Relaxed structures: amorphous SiO2/HfO2 with an oxide layer of 50% Be and 50% Li

Each slab has the added oxide between SiO2 below and HfO2 above. Learned potentials melted, quenched and relaxed it. DFT then relaxed only its middle, for up to 12 steps.

A slab (Be4Hf24Li4O102Si24), relaxed in r2SCAN:
158
Lattice="10.5 0 0 0 10.5 0 0 0 28" pbc="T T F"
O 6.786 10.088 5.428
O 9.535 0.22 5.633
O 4.285 0.281 5.621
O 1.712 0.873 5.556
O 4.627 8.132 5.687
O 4.343 5.45 5.935
O 7.779 2.079 5.987
O 3.583 2.873 5.98
O 2.183 6.984 6.003
Si 5.308 9.598 6.039
Si 8.001 0.454 6.166
Si 3.167 1.306 6.189
O 9.868 6.897 6.312
Si 0.483 0.132 6.368
Si 3.774 6.914 6.399
O 8.024 4.979 6.579
O 0.832 9.074 6.641
Si 4.42 4.039 6.763
Si 0.841 7.464 6.791
Si 7.532 3.424 6.911
O 5.934 3.531 6.969
Si 8.569 6.41 7.202
O 7.524 7.674 7.444
O 5.565 9.463 7.636
O 7.997 10.326 7.695
O 0.487 0.898 7.815
O 3.092 1.121 7.794
O 3.866 6.94 8.043
Si 7.041 9.083 8.197
O 8.294 2.97 8.263
O 3.903 4.361 8.277
O 1.005 6.893 8.314
O 9.058 6.115 8.712
Si 1.804 0.98 8.759
Si 3.947 5.738 9.15
Si 10.299 6.881 9.412
O 1.906 9.982 9.396
O 5.401 5.484 9.829
O 10.092 8.473 9.819
O 7.045 8.933 9.781
O 1.642 2.08 9.896
Si 8.262 2.81 9.88
O 7.357 1.535 10.297
O 2.939 6.058 10.415
Si 0.824 9.391 10.428
O 7.531 4.119 10.499
O 9.71 2.631 10.597
O 0.355 6.138 10.734
Si 5.974 4.398 10.891
O 5.26 2.901 11.01
O 5.399 0.04 11.132
Si 0.531 1.83 11.063
O 0.209 0.208 11.177
Si 6.102 1.505 11.342
Si 1.768 6.705 11.343
O 1.661 8.339 11.345
Si 6.416 9.225 11.267
O 5.898 7.831 11.844
O 5.861 5.1 12.331
Be 6.546 6.52 12.283
O 7.584 9.79 12.271
O 1.274 2.337 12.399
O 8.12 6.391 12.507
Li 8.674 8.305 12.596
O 6.527 1.674 12.907
O 1.773 6.388 12.934
Li 5.584 3.536 13.395
O 10.157 4.431 13.441
Si 8.936 5.46 13.541
Si 1.894 1.74 13.785
O 1.518 0.215 13.925
Hf 7.438 0.246 14.103
O 3.467 2.039 14.065
Be 0.615 9.579 14.218
O 9.553 9.717 14.249
Si 0.995 6.747 14.319
O 9.8 6.796 14.255
O 7.858 4.711 14.499
Be 0.638 4.064 14.561
O 7.115 8.688 14.686
O 1.283 8.264 14.851
O 1.066 2.573 14.967
O 8.312 2.013 15.073
Li 10.046 1.063 15.189
O 1.306 5.417 15.233
O 5.926 3.247 15.323
O 5.852 0.392 15.353
Si 7.548 3.415 15.456
Hf 8.696 8.251 15.589
Hf 4.569 1.812 15.721
Li 6.312 9.381 16.465
O 0.563 0.191 16.725
O 8.424 9.887 16.694
O 3.183 0.489 16.767
O 3.2 3.388 16.814
O 0.138 7.273 16.932
O 7.882 4.006 16.961
O 7.905 6.874 16.953
O 0.422 3.745 17.119
O 2.782 7.193 17.084
Hf 1.525 1.98 17.248
Hf 1.444 8.907 17.239
Hf 1.368 5.546 17.378
Be 7.156 5.519 17.633
O 5.184 1.911 17.915
O 5.427 5.494 18
O 5.168 8.931 17.983
Hf 9.241 0.115 18.418
Hf 4.282 3.701 18.433
Hf 4.237 7.195 18.418
Hf 4.2 0.174 18.486
Hf 9.302 3.581 18.482
Hf 9.228 7.222 18.532
O 0.027 1.834 18.588
O 0.07 8.988 18.673
O 10.479 5.515 18.78
O 2.781 1.927 18.946
O 8.093 1.885 18.923
O 2.864 5.314 18.861
O 2.761 9.066 18.871
O 7.973 5.417 18.99
O 8.065 8.909 19.037
O 3.953 0.171 20.577
O 9.202 0.169 20.575
O 3.953 3.674 20.578
O 9.204 3.67 20.574
O 3.953 7.173 20.577
O 9.202 7.169 20.575
O 1.425 0.172 20.772
O 6.674 0.17 20.77
O 1.424 3.67 20.773
O 6.675 3.669 20.772
O 1.425 7.172 20.772
O 6.674 7.169 20.77
Hf 2.537 1.921 21.061
Hf 7.787 1.92 21.057
Hf 2.538 5.423 21.061
Hf 7.788 5.42 21.057
Hf 2.539 8.922 21.06
Hf 7.787 8.92 21.058
Hf 5.201 0.169 22.162
Hf 10.451 0.169 22.161
Hf 5.202 3.67 22.162
Hf 10.45 3.669 22.161
Hf 5.201 7.169 22.161
Hf 10.45 7.169 22.16
O 3.904 1.923 22.535
O 9.153 1.922 22.532
O 3.904 5.426 22.537
O 9.154 5.421 22.533
O 3.904 8.923 22.536
O 9.153 8.92 22.532
O 1.096 1.919 22.585
O 6.346 1.919 22.583
O 1.094 5.42 22.583
O 6.346 5.419 22.583
O 1.096 8.92 22.585
O 6.347 8.919 22.581

A slab (Be4Hf24Li4O102Si24), relaxed in r2SCAN:
158
Lattice="10.5 0 0 0 10.5 0 0 0 27" pbc="T T F"
O 10.209 9.089 5.065
O 5.078 9.391 5.13
O 7.659 10.104 5.056
O 9.969 1.146 5.153
O 5.818 1.536 5.17
O 4.571 6.675 5.246
O 2.568 8.235 5.266
O 1.618 2.688 5.416
Si 6.171 0 5.631
O 4.926 4.071 5.617
Si 9.177 10.267 5.586
O 2.42 5.132 5.657
Si 4.148 8.184 5.72
O 7.561 3.459 5.805
Si 1.2 8.951 5.78
O 1.77 10.483 5.791
Si 0.911 1.338 5.922
Si 6.017 2.934 6.01
Si 4.015 5.354 6.035
Si 1.333 4.062 6.25
O 10.188 4.301 6.257
Si 8.727 3.839 6.894
O 0.701 8.116 7.084
O 9.097 10.41 7.226
O 6.209 0.022 7.261
O 4.386 8.223 7.342
O 0.667 1.459 7.521
O 5.759 2.565 7.58
O 4.184 5.686 7.643
O 1.819 3.884 7.772
O 8.077 5.046 7.755
O 8.884 2.545 7.867
Si 9.695 1.157 8.112
Si 5.887 1.155 8.371
Si 4.749 7.035 8.403
O 6.361 6.863 8.613
Si 0.97 7.788 8.618
O 1.653 6.318 8.737
Si 1.711 4.736 9.126
Si 7.331 5.668 9.074
O 4.502 0.821 9.167
O 1.992 8.815 9.354
O 7.009 1.308 9.525
O 10.153 7.815 9.477
O 9.768 0.649 9.644
O 4.177 7.46 9.844
O 3.104 4.323 9.871
O 6.399 4.606 9.878
O 0.47 4.344 10.051
O 8.278 6.337 10.2
Si 3.028 8.376 10.515
Si 4.155 0.755 10.741
Si 9.184 7.553 10.72
O 8.557 9.037 10.93
Si 6.923 1.514 11.126
Si 9.407 10.446 11.081
O 3.085 1.903 11.193
O 3.525 9.82 11.153
Si 3.21 3.573 11.291
Be 0.585 4.018 11.515
Si 6.173 4.388 11.481
O 5.513 0.897 11.61
O 7.047 3.013 11.726
O 8.249 0.896 11.782
O 4.667 3.91 11.855
O 2.531 7.645 11.859
O 0.11 10.378 12.105
O 2.009 4.116 12.207
O 9.835 7.109 12.16
Li 1.844 0.411 12.403
O 6.61 5.56 12.417
O 9.964 3.706 12.473
Li 8.534 2.532 12.791
Li 2.101 5.966 12.755
Be 6.469 6.922 13.036
O 5.351 7.939 12.991
Hf 3.606 8.339 13.524
Si 9.34 7.075 13.727
O 7.727 7.38 13.828
Li 9.918 9.957 13.842
Si 9.975 4.069 14.033
O 2.767 10.166 13.972
O 9.915 5.677 14.33
O 2.78 6.709 14.356
O 8.559 3.417 14.529
O 8.177 10.265 14.589
O 9.719 8.269 14.735
O 0.745 3.469 14.812
Be 7.965 8.693 14.786
O 4.035 8.606 15.72
O 3.59 1.772 15.929
Hf 2.735 10.389 15.935
O 6.003 4.825 15.977
O 6.274 1.74 16.073
O 6.898 8.753 16.129
O 1.133 1.273 16.165
Hf 2.099 3.134 16.224
Hf 7.456 3.483 16.183
O 1.468 8.703 16.231
Hf 2.603 7.045 16.278
Hf 7.66 0.237 16.383
O 1.713 5.193 16.447
O 8.733 2 16.934
O 8.67 4.827 17.157
Hf 5.392 8.633 17.414
O 9.294 10.104 17.444
Be 8.053 6.264 17.532
O 4.152 6.826 17.55
O 4.088 10.33 17.532
Hf 4.947 1.718 17.586
O 3.781 3.541 17.639
O 9.364 7.033 17.635
Hf 10.412 1.346 17.729
Hf 5.14 5.049 17.703
Hf 0.095 5.29 17.689
Hf 0.085 8.63 17.685
O 0.881 3.276 17.973
O 6.678 6.701 18.112
O 6.486 10.396 18.131
O 6.41 3.349 18.161
O 1.325 6.92 18.17
O 1.239 10.312 18.253
O 0.063 1.596 19.793
O 5.314 1.598 19.797
O 0.068 5.099 19.795
O 5.317 5.096 19.796
O 0.066 8.601 19.796
O 5.317 8.599 19.797
O 2.592 1.598 19.995
O 7.842 1.597 19.992
O 2.595 5.096 19.994
O 7.845 5.097 19.99
O 2.595 8.598 19.993
O 7.843 8.598 20
Hf 1.481 3.347 20.28
Hf 6.73 3.347 20.279
Hf 1.483 6.847 20.279
Hf 6.732 6.847 20.281
Hf 1.481 10.346 20.278
Hf 6.731 10.347 20.282
Hf 4.066 1.597 21.384
Hf 9.318 1.596 21.38
Hf 4.069 5.096 21.383
Hf 9.317 5.096 21.381
Hf 4.068 8.597 21.382
Hf 9.321 8.596 21.384
O 0.113 3.347 21.75
O 2.922 3.348 21.808
O 5.364 3.346 21.753
O 8.173 3.347 21.803
O 0.115 6.848 21.752
O 2.924 6.848 21.805
O 5.365 6.845 21.753
O 8.174 6.844 21.807
O 0.116 10.348 21.753
O 2.923 10.348 21.806
O 5.364 10.349 21.755
O 8.175 10.349 21.808

A slab (Be4Hf24Li4O102Si24), relaxed in r2SCAN:
158
Lattice="10.5 0 0 0 10.5 0 0 0 28" pbc="T T F"
O 7.376 3.233 5.206
O 6.539 0.26 5.614
Si 7.037 1.801 5.991
O 9.09 5.178 6.106
Si 7.638 4.477 6.247
O 6.461 5.6 6.16
O 8.537 1.467 6.519
O 4.227 7.091 6.62
O 10.352 9.984 6.575
O 5.668 2.308 6.731
O 6.605 8.215 6.678
O 0.634 2.072 6.799
O 10.481 7.232 6.834
Si 6.073 9.755 6.83
Si 5.798 6.813 6.989
O 4.453 9.65 6.967
Si 9.944 0.983 7.105
O 2.06 8.692 7.101
O 3.15 3.108 7.196
O 0.946 4.693 7.208
Si 10.15 5.696 7.231
Si 3.575 8.362 7.437
Si 0.469 8.68 7.351
Si 1.544 3.213 7.537
O 7.687 3.846 7.745
Si 4.573 2.698 7.857
O 6.627 10.364 8.246
O 5.784 6.479 8.596
O 9.738 0.863 8.706
O 9.519 5.755 8.725
O 4.537 1.378 8.812
O 5.279 3.87 8.771
O 0.088 8.867 8.933
O 3.736 7.984 9.026
O 1.504 2.949 9.124
Si 6.876 3.673 9.129
Si 5.978 0.838 9.378
O 6.983 2.127 9.623
Si 4.611 6.782 9.678
Si 0.013 10.301 9.808
O 3.669 5.542 10.018
Si 8.748 5.763 10.129
O 7.662 4.515 10.245
O 1.38 0.754 10.347
O 7.914 7.089 10.378
Si 1.415 2.506 10.642
O 5.628 0.132 10.731
O 5.316 7.501 10.936
Li 4.39 9.292 10.941
O 2.69 3.328 11.259
O 9.763 5.365 11.303
O 10.15 9.782 11.336
O 0.093 2.768 11.503
Si 3.168 4.909 11.456
Si 6.821 7.328 11.595
Be 2.026 0.202 11.747
Li 8.798 3.537 11.709
O 1.847 5.819 11.761
O 2.807 9.467 11.916
O 7.255 8.815 12.011
Li 5.69 1.311 12.098
Si 0.372 5.865 12.41
O 4.327 5.02 12.495
O 6.781 6.137 12.629
O 10.466 7.423 12.648
O 1.806 1.37 12.8
Si 10.279 9.013 12.843
Be 5.763 5.02 13.015
O 7.144 0.759 13.208
Be 2.487 8.944 13.29
Si 7.461 9.678 13.347
O 4.366 1.206 13.393
O 8.868 2.864 13.492
Hf 0.267 2.811 13.619
O 0.318 4.818 13.615
O 6.193 3.748 13.748
O 9.022 9.45 13.733
O 1.045 9.455 13.788
Si 2.947 1.649 13.957
O 3.511 8.493 14.338
O 2.464 3.148 14.427
O 6.418 9.069 14.408
Hf 7.231 2.398 14.507
Hf 4.811 10.12 14.759
O 0.151 1.34 15.12
O 2.721 0.57 15.168
O 2.824 5.735 15.223
Be 1.119 10.482 15.16
O 5.854 1.155 15.583
Si 2.604 4.232 15.737
Hf 3.628 7.331 16.023
O 7.934 2.5 16.462
O 1.191 4.199 16.505
O 5.22 6.351 16.503
O 3.861 3.642 16.593
O 4.682 9.234 16.556
O 0.824 9.861 16.622
O 7.677 5.321 16.976
O 8.214 10.333 17.047
Li 2.733 0.989 17.125
Hf 10.066 1.017 17.131
Hf 6.607 1.094 17.403
Si 6.412 6.132 17.552
O 2.739 7.855 17.734
O 1.32 1.841 17.792
O 4.487 1.179 17.936
O 6.748 7.576 18.191
O 9.855 7.766 18.184
Hf 8.115 3.865 18.285
O 9.554 2.489 18.397
Hf 0.888 3.671 18.427
Hf 1.009 8.827 18.359
Hf 4.481 3.35 18.458
Hf 8.263 8.851 18.456
Hf 4.395 9.586 18.474
O 6.457 2.65 18.625
O 5.932 5.072 18.773
O 2.781 4.421 18.942
O 9.779 4.906 18.947
O 6.346 10.149 18.922
O 9.935 10.242 18.921
O 2.604 10.177 18.969
O 1.014 3.706 20.571
O 4.508 3.706 20.57
O 8.011 3.711 20.565
O 1.008 8.957 20.568
O 4.517 8.958 20.566
O 8.007 8.959 20.568
O 1.01 0.982 20.768
O 4.513 0.982 20.761
O 8.011 0.987 20.752
O 1.013 6.231 20.763
O 4.511 6.234 20.759
O 8.01 6.234 20.761
Hf 2.761 5.117 21.055
Hf 6.26 5.118 21.051
Hf 9.76 5.12 21.051
Hf 2.76 10.369 21.051
Hf 6.263 10.366 21.05
Hf 9.758 10.369 21.052
Hf 8.011 2.453 22.147
Hf 1.011 2.455 22.155
Hf 4.513 2.451 22.153
Hf 1.011 7.703 22.151
Hf 4.512 7.703 22.151
Hf 8.01 7.703 22.152
O 2.76 3.745 22.529
O 6.259 3.744 22.521
O 9.759 3.747 22.522
O 2.761 8.996 22.52
O 6.26 8.995 22.526
O 9.756 8.996 22.523
O 2.762 1.304 22.578
O 6.265 1.302 22.576
O 9.756 1.305 22.578
O 2.763 6.555 22.579
O 6.259 6.553 22.578
O 9.761 6.555 22.577

A slab (Be4Hf24Li4O102Si24), relaxed in r2SCAN:
158
Lattice="10.5 0 0 0 10.5 0 0 0 28" pbc="T T F"
O 6.931 1.698 5.372
O 6.355 4.455 5.602
O 7.755 9.486 5.596
O 8.863 3.273 5.721
O 6.727 7.056 5.871
Si 7.271 3.165 6.016
O 9.401 7.14 5.959
Si 6.895 0.259 6.174
O 0.881 2.665 6.209
O 5.298 10.439 6.176
O 4.234 6.1 6.286
Si 8.002 7.991 6.258
Si 5.842 5.8 6.417
O 1.516 6.285 6.425
O 3.029 1.208 6.794
O 3.01 3.944 6.816
Si 10.006 3.238 6.858
Si 2.876 5.554 7.01
Si 10.464 6.344 6.965
Si 2.219 2.569 7.128
O 10.113 4.796 7.304
Si 4.367 0.51 7.379
O 7.133 3.147 7.629
O 7.339 0.576 7.732
O 8.03 8.326 7.842
O 6.109 5.636 8.004
O 9.803 2.257 8.177
O 5.075 1.674 8.282
O 4.183 9.731 8.341
O 10.271 7.116 8.389
Si 6.678 1.872 8.499
O 2.779 5.827 8.61
O 1.319 0.058 8.662
O 1.797 2.549 8.708
Si 0.556 1.491 9.041
Si 8.895 7.682 9.047
Si 2.72 9.839 9.248
O 8.197 6.243 9.438
Si 6.634 5.836 9.492
O 2.337 8.309 9.519
Li 10.008 5.175 9.934
Si 2.317 6.727 9.906
O 7.12 1.854 10.001
O 6.637 4.446 10.304
O 5.831 6.993 10.263
O 9.416 8.31 10.419
O 3.067 0.296 10.527
O 10.437 1.323 10.518
O 0.886 6.374 10.532
O 3.419 6.531 11.112
Be 0.052 7.551 11.233
O 9.121 4.107 11.378
Si 4.77 7.385 11.42
O 4.51 8.943 11.357
Si 6.891 1.419 11.543
Si 7.497 4.184 11.662
O 8.175 0.496 11.841
O 5.444 0.791 11.755
Si 4.07 10.426 11.774
Si 9.763 0.801 11.92
O 6.984 2.823 12.337
O 1.166 4.052 12.252
O 0.002 10.05 12.531
Si 10.183 3.706 12.638
O 7.197 5.414 12.632
Li 2.501 2.862 12.678
O 0.502 7.59 12.727
O 5.317 7.148 12.917
O 10.015 2.056 12.958
Li 1.556 5.851 12.956
O 3.308 0.128 13.152
Si 5.967 5.837 13.585
Si 10.453 8.828 13.63
O 4.804 4.732 13.656
O 9.555 4.238 14.006
O 8.962 8.46 14.155
O 3.489 2.657 14.311
O 7.622 1.612 14.812
Si 3.76 4.187 14.815
O 2.367 5.031 14.841
O 0.867 9.38 14.869
O 6.643 6.125 15.028
Hf 3.372 0.73 15.114
Hf 9.21 2.615 15.25
Be 6.395 1.587 15.666
Hf 7.91 7.827 15.719
O 5.177 0.583 15.76
O 4.553 4.461 16.199
O 6.288 8.663 16.177
O 0.33 3.353 16.393
O 8.391 3.934 16.472
O 0.541 7.016 16.501
O 3.127 9.42 16.512
O 2.449 1.656 16.555
Hf 1.242 5.131 16.589
O 6.197 2.739 16.719
Hf 6.61 4.827 16.703
Hf 1.122 8.959 16.827
O 9.358 8.942 16.921
O 8.04 6.437 17.145
O 9.232 1.439 17.177
Hf 5.01 9.51 17.437
O 2.709 5.267 17.816
Be 4.112 4.565 17.892
O 6.896 0.16 18.088
O 0.797 0 18.163
Hf 9.595 3.267 18.156
O 10.265 5.18 18.236
O 5.524 5.518 18.241
Hf 8.906 10.309 18.317
Hf 9.605 7.05 18.395
O 4.267 0.568 18.521
Hf 2.269 1.365 18.457
Hf 5.899 1.933 18.499
O 4.268 3.186 18.834
Li 2.564 6.852 18.789
O 0.825 8.039 18.83
O 4.611 8.041 18.806
O 0.893 2.77 18.973
O 7.69 3.054 18.968
O 8.119 8.431 19.023
Be 5.526 6.791 19.076
O 2.555 1.712 20.582
O 6.058 1.712 20.581
O 9.553 1.706 20.579
O 2.549 6.96 20.579
O 6.056 6.963 20.577
O 9.558 6.956 20.577
O 2.556 4.237 20.77
O 6.055 4.238 20.768
O 9.555 4.232 20.773
O 2.555 9.487 20.771
O 6.055 9.489 20.768
O 9.556 9.483 20.77
Hf 0.805 3.118 21.062
Hf 4.305 3.121 21.062
Hf 7.804 3.119 21.064
Hf 0.804 8.367 21.063
Hf 4.303 8.373 21.06
Hf 7.804 8.37 21.058
Hf 2.555 0.454 22.163
Hf 6.056 0.455 22.162
Hf 9.555 0.452 22.162
Hf 2.554 5.704 22.161
Hf 6.055 5.705 22.158
Hf 9.555 5.704 22.162
O 0.803 1.744 22.534
O 4.305 1.746 22.533
O 7.805 1.746 22.537
O 0.802 6.994 22.538
O 4.303 6.996 22.529
O 7.804 6.997 22.529
O 0.806 4.553 22.588
O 4.306 4.556 22.588
O 7.802 4.556 22.588
O 0.805 9.803 22.59
O 4.306 9.804 22.589
O 7.804 9.804 22.585

A slab (Be4Hf24Li4O102Si24), relaxed in r2SCAN:
158
Lattice="10.5 0 0 0 10.5 0 0 0 28" pbc="T T F"
O 0.493 5.216 5.383
O 2.573 7.153 5.57
O 10.473 7.84 5.825
O 10.097 2.412 5.986
Si 1.056 6.641 6.008
O 5.292 7.533 6.09
O 3.752 9.564 6.122
O 7.954 8.522 6.236
Si 0.107 3.94 6.374
Si 3.743 7.962 6.422
O 7.368 5.939 6.45
O 5.491 1.182 6.589
Si 6.806 7.455 6.706
O 10.063 10.273 6.713
Si 9.496 8.738 6.778
O 2.925 1.389 6.861
Si 4.159 0.345 7.014
O 8.011 1.134 7.122
Si 9.605 1.288 7.094
O 1.523 3.655 7.078
O 6.892 3.44 7.243
O 9.396 4.462 7.312
Si 6.64 1.864 7.52
Si 7.82 4.749 7.475
O 1.114 6.364 7.6
Si 2.595 2.684 7.752
O 3.295 7.754 7.987
O 3.906 3.559 8.071
O 6.683 7.696 8.317
O 9.544 8.254 8.339
O 5.128 5.672 8.539
O 10.08 1.79 8.588
O 4.412 10.347 8.551
Si 2.109 6.927 8.732
O 7.615 5.301 8.994
O 6.284 1.548 9.085
O 2.072 2.208 9.188
Si 4.027 4.717 9.192
Si 6.416 6.373 9.202
O 2.712 5.611 9.441
Si 5.405 0.358 9.717
O 1.151 7.675 9.792
Si 0.544 2.138 9.867
Si 10.049 8.034 9.872
O 6.342 9.783 10.491
O 0.018 3.383 10.632
O 9.174 6.835 10.603
O 4.471 4.207 10.654
Li 9.304 4.636 10.71
O 6.475 6.77 10.759
O 9.928 9.334 10.809
O 0.966 0.923 10.91
O 4.558 0.735 11.084
Li 2.956 1.791 11.16
Si 7.863 6.69 11.631
Si 0.437 10.161 11.805
Si 5.6 10.126 11.95
Si 4.077 4.652 12.186
O 7.894 5.122 12.174
O 1.709 9.215 12.165
O 3.42 6.119 12.352
O 4.756 8.843 12.379
O 3.065 3.407 12.598
O 7.98 7.661 12.863
Hf 3.062 8.026 12.938
O 6.477 0.451 12.951
O 10.207 0.262 13.107
O 5.413 4.519 13.094
Li 9.809 2.277 13.532
Si 7.025 4.455 13.452
O 7.51 2.932 13.616
Be 6.671 1.639 13.856
Si 2.43 3.155 14.105
O 0.842 3.238 14.21
Be 9.655 10.094 14.367
O 10.051 5.705 14.473
O 3.065 1.74 14.619
O 7.158 5.447 14.741
Hf 8.666 7.1 14.693
O 2.277 7.771 14.676
O 4.285 9.793 14.784
O 9.993 8.653 14.884
O 2.833 4.468 15.02
O 5.665 1.677 15.104
O 8.556 0.334 15.187
Si 4.24 0.832 15.267
O 7.018 8.539 15.418
Li 4.481 5.234 15.458
Hf 0.928 4.985 15.632
Si 7.826 9.751 16.133
Hf 1.303 8.56 16.238
Hf 5.155 8.933 16.533
O 5.204 6.792 16.578
O 5.35 3.83 16.74
O 8.371 6.705 16.675
O 7.894 3.637 16.771
O 0.573 6.768 16.762
O 0.741 10.434 16.753
O 4.103 0.481 16.864
O 0.433 3.527 16.926
O 6.558 10.481 16.857
Hf 6.623 2.042 17.036
Hf 6.854 5.399 17.067
O 3.099 8.363 17.194
O 8.693 9.22 17.393
Be 1.317 2.48 17.76
O 2.935 5.343 17.859
O 8.374 1.609 18.087
O 2.809 2.3 18.06
Hf 9.92 0.061 18.233
Be 3.948 1.213 18.182
Hf 9.323 3.569 18.296
Hf 4.093 3.85 18.318
Hf 9.625 6.893 18.289
Hf 4.025 6.988 18.345
O 5.337 1.958 18.643
O 8.149 5.293 18.639
O 5.362 8.585 18.56
O 0.309 1.916 18.786
O 0.135 5.266 18.832
O 5.46 5.413 18.789
O 0.229 8.692 18.778
O 4.257 0.077 20.411
O 9.507 0.074 20.407
O 4.257 3.581 20.414
O 9.508 3.576 20.404
O 4.256 7.077 20.414
O 9.506 7.075 20.404
O 1.537 0.074 20.611
O 6.787 0.073 20.598
O 1.538 3.573 20.608
O 6.787 3.574 20.599
O 1.537 7.076 20.609
O 6.783 7.072 20.606
Hf 0.424 1.823 20.893
Hf 5.672 1.823 20.889
Hf 0.424 5.324 20.889
Hf 5.67 5.321 20.897
Hf 0.423 8.823 20.892
Hf 5.672 8.824 20.891
Hf 3.011 0.074 21.999
Hf 8.258 0.071 21.99
Hf 3.009 3.573 22
Hf 8.26 3.571 21.988
Hf 3.009 7.074 22.001
Hf 8.261 7.07 21.99
O 1.864 1.824 22.425
O 4.307 1.827 22.366
O 7.114 1.821 22.413
O 9.555 1.826 22.364
O 1.864 5.324 22.42
O 4.306 5.324 22.375
O 7.114 5.319 22.418
O 9.556 5.321 22.361
O 1.865 8.824 22.424
O 4.308 8.826 22.37
O 7.115 8.825 22.413
O 9.556 8.82 22.364

A slab (Be4Hf24Li4O102Si24), relaxed in r2SCAN:
158
Lattice="10.5 0 0 0 10.5 0 0 0 27" pbc="T T F"
O 1.396 0.926 5.039
O 4.021 1.155 5.08
O 2.792 8.955 5.085
O 6.609 2.054 5.234
O 0.823 3.657 5.344
Si 2.76 0.124 5.499
O 9.337 1.757 5.486
O 4.261 6.503 5.536
O 4.731 3.863 5.609
Si 0.438 2.083 5.729
Si 5.057 2.26 5.767
O 1.676 6.366 5.933
Si 2.963 7.455 5.916
O 9.622 5.495 6.145
Si 7.914 2.068 6.239
Si 0.707 5.04 6.283
Si 5.08 5.308 6.334
O 6.716 5.609 6.347
O 8.079 3.522 6.943
Si 8.201 5.135 6.916
O 2.84 0.066 7.118
O 0.707 1.94 7.311
O 7.493 1.018 7.43
O 5.08 1.998 7.38
O 3.342 8.028 7.393
O 5.368 9.921 7.693
O 1.086 4.467 7.795
O 4.499 5.243 7.863
Si 3.788 9.513 7.886
Si 6.01 0.874 8.109
O 8.447 5.785 8.373
Si 0.792 3.009 8.514
O 9.89 2.737 9.287
Li 5.792 2.986 9.35
Si 4.438 5.465 9.487
O 8.483 8.209 9.55
O 3.699 9.602 9.51
O 5.534 1.072 9.648
O 8.459 0.402 9.724
O 1.912 2.861 9.671
Si 8.861 6.629 9.685
O 7.417 2.93 10.001
O 5.664 6.429 9.97
Si 8.687 2.006 10.105
O 4.661 4.012 10.217
O 3.08 6.021 10.176
O 10.413 6.661 10.163
O 6.321 9.277 10.237
Si 4.988 10.162 10.325
Si 7.933 9.504 10.355
O 8.038 5.889 10.868
O 1.583 0.795 11.197
Si 1.939 2.394 11.257
Si 6.527 6.191 11.348
O 0.912 8.82 11.501
Si 0.304 7.309 11.626
O 9.06 1.91 11.712
O 3.459 2.503 11.802
Si 3.031 6.189 11.831
O 4.581 10.377 11.837
Li 7.38 3.529 11.852
Si 4.62 3.74 11.912
O 8.313 9.56 11.927
O 5.988 4.899 12.121
O 0.87 3.104 12.248
O 3.986 7.395 12.235
O 1.489 6.411 12.275
Si 1.136 10.208 12.291
O 6.637 7.453 12.404
Be 9.887 2.989 12.53
Be 8.78 0.489 12.642
O 3.547 4.831 12.569
O 9.542 7.31 12.609
O 5.747 2.69 12.7
Be 5.218 7.862 12.912
Be 8.196 8.182 12.852
O 10.349 0.169 13.159
Si 4.065 10.228 13.328
O 2.436 10.112 13.391
O 7.594 0.923 13.652
O 9.001 3.659 13.666
Si 6.232 1.708 13.898
O 4.874 8.943 14.018
O 4.845 0.848 14.238
Li 9.871 6.982 14.369
O 8.153 8.373 14.42
Li 0.298 1.318 14.499
O 6.411 2.559 15.333
Hf 8.772 3.941 15.536
O 0.102 2.772 15.734
O 10.308 5.337 15.816
O 3.324 2.842 15.91
O 6.915 5.08 15.918
O 0.016 8.048 15.855
Hf 8.718 9.306 15.94
O 10.415 0.107 15.955
O 3.394 5.299 15.963
O 3.212 8.094 15.976
O 3.209 0.056 16.057
Hf 4.92 9.379 16.075
O 6.829 10.23 16.108
Hf 5.062 3.991 16.23
Hf 1.658 4.009 16.281
Hf 1.588 9.239 16.423
O 8.48 2.533 17.079
O 5.376 7.723 17.151
O 8.436 7.787 17.276
Hf 6.865 1.289 17.4
Hf 10.3 1.484 17.435
Hf 3.385 6.696 17.396
Hf 10.314 6.656 17.413
Hf 3.345 1.471 17.469
Hf 6.954 6.409 17.468
O 5.193 2.583 17.645
O 1.588 2.628 17.756
O 1.574 5.321 17.841
O 1.576 7.812 17.842
O 5.025 0.055 17.88
O 8.637 0.141 17.923
O 5.115 5.281 17.894
O 8.681 5.333 17.948
O 1.553 0.099 17.959
O 3.361 1.23 19.567
O 6.851 1.231 19.568
O 10.351 1.23 19.565
O 3.359 6.479 19.566
O 6.853 6.481 19.566
O 10.355 6.481 19.564
O 3.357 3.949 19.756
O 6.86 3.951 19.758
O 10.355 3.95 19.754
O 3.355 9.201 19.765
O 6.849 9.2 19.767
O 10.351 9.201 19.768
Hf 1.607 5.064 20.043
Hf 5.108 5.067 20.043
Hf 8.607 5.065 20.044
Hf 1.603 10.312 20.049
Hf 5.103 10.317 20.054
Hf 8.6 10.313 20.051
Hf 3.355 2.478 21.149
Hf 10.354 2.478 21.148
Hf 6.855 2.479 21.151
Hf 3.354 7.725 21.154
Hf 6.85 7.725 21.155
Hf 10.352 7.724 21.154
O 1.603 1.178 21.521
O 5.104 1.182 21.53
O 8.601 1.179 21.524
O 1.603 6.425 21.52
O 5.104 6.427 21.524
O 8.604 6.427 21.523
O 1.604 3.62 21.567
O 5.106 3.625 21.569
O 8.608 3.623 21.573
O 1.603 8.868 21.577
O 5.1 8.872 21.583
O 8.599 8.869 21.578
